Relaxed structures: Pnma TaVO5(010) on I41/amd ZrSiO4(100)

1 cell of TaVO5(010) on 2 of ZrSiO4(100), with [001] along [010]; the film is strained by +0.8% and −5.0% in the plane and +1.8% along its normal. The learned potential PET-MAD placed the film on the substrate, for up to three pairs of terminations. DFT then relaxed up to 6 Å on each side of the interface, with the rest of the substrate held and the rest of the film rigid, and the same atoms of each slab alone.

The strained slab of Pnma TaVO5(010) alone (70 O, 14 Ta and 14 V atoms), relaxed in r2SCAN+rVV10:
98
Lattice="0 6.6055 0 -11.9793 0 0 0 0 33.6" pbc="T T F"
O -10.636 1.331 6.816
O -6.889 2.625 7.337
O -0.866 3.239 7.39
O -5.516 0.258 7.802
O -2.648 5.216 8.047
O -11.606 5.571 8.015
Ta -10.409 0.47 8.286
V -6.866 1.414 8.341
V -0.959 4.474 8.349
O -8.426 0.648 8.39
Ta -4.289 5.794 8.712
O -5.216 4.462 9.525
O -11.326 1.542 9.568
O -6.438 2.071 9.925
O -0.793 3.862 9.98
O -3.803 0.265 10.109
O -9.819 5.891 10.133
O -7.566 4.528 11.016
Ta -11.86 2.478 11.11
Ta -5.956 3.552 11.145
O -4.034 2.777 11.224
O -10.197 3.44 11.206
O -1.597 1.412 11.278
V -9.28 4.899 11.294
V -3.266 1.311 11.422
O -5.178 4.803 12.429
O -11.146 1.272 12.466
O -6.589 2.427 12.62
O -0.72 3.535 12.66
O -3.782 0.593 12.843
O -9.558 5.587 12.811
O -6.351 0.059 13.991
Ta -10.512 0.344 13.986
O -8.83 1.325 13.989
V -7.121 1.545 13.991
V -1.154 4.458 13.995
O -2.838 4.814 13.979
Ta -4.564 5.709 13.989
O -0.184 5.843 13.99
O -3.882 0.394 15.373
O -11.278 1.391 15.368
O -6.657 2.332 15.425
O -0.83 3.639 15.439
O -5.266 4.662 15.396
O -9.737 5.738 15.404
V -3.42 1.182 16.808
O -1.711 1.405 16.812
Ta -0.03 2.383 16.808
O -4.194 2.666 16.811
O -10.361 3.496 16.805
Ta -5.977 3.624 16.81
O -7.704 4.518 16.801
V -9.387 4.877 16.819
O -3.885 0.392 18.239
O -11.242 1.341 18.19
O -6.655 2.337 18.202
O -0.8 3.603 18.221
O -5.274 4.671 18.218
O -9.712 5.694 18.265
O -6.351 0.059 19.633
Ta -10.512 0.344 19.628
O -8.83 1.325 19.631
V -7.121 1.545 19.633
V -1.154 4.458 19.638
O -2.838 4.814 19.622
Ta -4.564 5.709 19.631
O -0.184 5.843 19.632
O -3.882 0.394 21.015
O -11.278 1.391 21.01
O -5.266 4.662 21.038
O -9.737 5.738 21.046
O -6.657 2.332 21.067
O -0.83 3.639 21.081
V -3.281 1.309 22.288
O -1.613 1.376 22.311
O -4.031 2.788 22.339
O -10.199 3.389 22.372
Ta -5.986 3.53 22.444
V -9.321 4.862 22.431
Ta -11.905 2.49 22.483
O -7.586 4.521 22.572
O -0.776 3.808 23.73
O -3.689 0.499 23.809
O -6.387 2.119 23.763
O -9.795 5.641 23.776
O -5.17 4.598 23.934
O -11.323 1.462 23.963
Ta -4.307 5.824 24.951
O -8.46 0.72 25.228
Ta -10.456 0.461 25.337
V -6.878 1.418 25.317
V -1.002 4.442 25.348
O -2.734 5.13 25.656
O -11.716 5.604 25.693
O -5.602 0.171 25.892
O -0.872 3.238 26.337
O -6.865 2.586 26.369
O -10.656 1.38 26.782
